Relaxed structures: In0.9375Al0.0625As/In0.25Al0.75Sb on In0.25Al0.75Sb(110)

Each layer is strained to the substrate's lattice, and an alloy is one quasirandom cell.

Bulk In0.9375Al0.0625As, strained in its (110) plane (In0.9375Al0.0625As), relaxed in r2SCAN+rVV10:
{"group": "Pmm2", "cell": {"a": 8.399, "b": 8.846, "c": 12.51}, "sites": [["Al", "1d", 0.5, 0.5, 0.7494], ["As", "2e", 0.25, 0, 0.8767], ["As", "2e", 0.2515, 0, 0.3791], ["As", "2f", 0.2501, 0.5, 0.3769], ["As", "2f", 0.2614, 0.5, 0.8694], ["As", "2g", 0, 0.2497, 0.6268], ["As", "2g", 0, 0.2511, 0.1246], ["As", "2h", 0.5, 0.2501, 0.1267], ["As", "2h", 0.5, 0.262, 0.6343], ["In", "1a", 0, 0, 0.2485], ["In", "1a", 0, 0, 0.748], ["In", "1b", 0, 0.5, 0.2476], ["In", "1b", 0, 0.5, 0.7477], ["In", "1c", 0.5, 0, 0.2484], ["In", "1c", 0.5, 0, 0.7481], ["In", "1d", 0.5, 0.5, 0.248], ["In", "4i", 0.2519, 0.2521, 0.9958], ["In", "4i", 0.2528, 0.2521, 0.5005]]}

A superlattice of the two layers (26 Al, 32 As, 38 In and 32 Sb atoms), relaxed in r2SCAN:
128
Lattice="8.8459 0 0 0 12.51 0 0 0 34.4726" pbc="T T T"
As 2.213 4.591 0.992
As 6.634 4.611 0.995
In 0.005 6.133 1.009
In 4.418 6.134 1.014
As 2.211 10.886 0.995
As 6.636 10.884 1.001
In 0.002 12.413 1.035
In 4.422 12.415 1.015
In 2.212 3.002 3.139
In 6.634 2.996 3.111
As 0.001 7.733 3.123
As 4.422 7.733 3.126
In 2.212 9.252 3.094
In 6.634 9.253 3.125
As 4.428 1.466 3.159
As 8.841 1.47 3.168
As 6.634 4.619 5.212
As 2.212 4.656 5.235
As 2.212 10.856 5.207
In 4.444 6.171 5.265
In 8.825 6.171 5.265
As 6.635 10.765 5.334
In 4.443 12.349 5.265
In 8.826 12.348 5.265
As 0 1.486 7.339
As 4.423 1.481 7.349
In 2.212 3.014 7.322
In 6.633 3.006 7.316
As 4.529 7.835 7.349
In 2.212 9.26 7.32
Al 6.634 9.272 7.342
As 8.74 7.834 7.352
As 6.635 10.778 9.342
As 2.212 4.643 9.417
As 6.633 4.613 9.422
In 4.442 6.165 9.432
In 8.826 6.163 9.437
As 2.211 10.868 9.422
In 4.442 12.36 9.445
In 8.826 12.359 9.424
As 8.836 1.451 11.544
In 2.21 3.001 11.521
In 6.635 2.989 11.516
In 2.209 9.262 11.523
In 6.636 9.257 11.537
As 4.432 1.45 11.576
As 0.002 7.738 11.574
As 4.42 7.747 11.562
As 2.216 4.633 13.627
As 6.628 4.618 13.604
As 2.209 10.866 13.627
In 4.436 6.147 13.678
In 8.831 6.147 13.704
As 6.635 10.78 13.736
In 4.438 12.358 13.715
In 8.83 12.363 13.676
As 8.842 1.558 15.71
In 2.227 3.04 15.739
In 6.622 3.033 15.712
In 2.222 9.242 15.712
Al 6.622 9.239 15.699
As 4.432 1.486 15.827
As 4.527 7.811 15.773
As 8.742 7.835 15.795
Al 4.462 0.045 17.829
In 8.799 0.023 17.842
Al 4.462 6.414 17.816
Al 8.807 6.419 17.825
Sb 2.212 4.932 17.851
Sb 6.635 4.853 17.864
Sb 6.54 10.854 17.86
Sb 2.299 11.017 17.875
Sb 4.427 1.502 20.083
In 2.234 3.259 20.122
Sb 4.509 7.819 20.118
Sb 8.76 7.845 20.112
Sb -0.001 1.579 20.17
In 6.614 3.249 20.167
In 2.224 9.45 20.189
Al 6.619 9.453 20.151
Sb 6.633 11.033 22.344
Al 4.436 0.085 22.353
Al 8.832 0.085 22.363
Sb 2.22 4.871 22.423
Al 4.431 6.366 22.356
Al 8.836 6.372 22.356
Sb 6.626 4.864 22.454
Sb 2.211 11.107 22.456
Sb 4.434 1.683 24.522
Sb 8.839 1.756 24.451
Al 2.227 3.245 24.54
Sb 4.423 7.937 24.514
Sb 0 7.957 24.522
Al 2.224 9.461 24.545
Al 6.623 9.463 24.524
Al 6.621 3.24 24.551
Al 4.441 0.074 26.682
In 8.828 0.074 26.7
Sb 6.635 4.839 26.678
Sb 2.212 4.859 26.679
Al 4.435 6.367 26.691
Al 8.834 6.371 26.687
Sb 6.549 10.944 26.746
Sb 2.297 11.017 26.684
Sb 4.424 1.516 28.924
Sb 4.507 7.811 28.949
Sb 8.762 7.844 28.926
Sb 0.001 1.593 29.042
In 2.234 3.26 29.002
In 6.614 3.258 29.012
Al 6.618 9.448 28.982
In 2.226 9.45 29.012
Al 4.441 0.071 31.159
Al 8.827 0.068 31.202
Al 4.437 6.384 31.199
Al 8.831 6.387 31.169
Sb 6.633 11.011 31.193
Sb 2.215 4.89 31.298
Sb 6.631 4.863 31.321
Sb 2.212 11.097 31.297
Sb 4.43 1.699 33.284
Sb 8.839 1.698 33.317
Sb 0.001 7.971 33.317
Sb 4.422 7.98 33.331
Al 2.211 3.232 33.412
Al 6.635 3.232 33.438
Al 2.21 9.501 33.442
Al 6.636 9.5 33.43
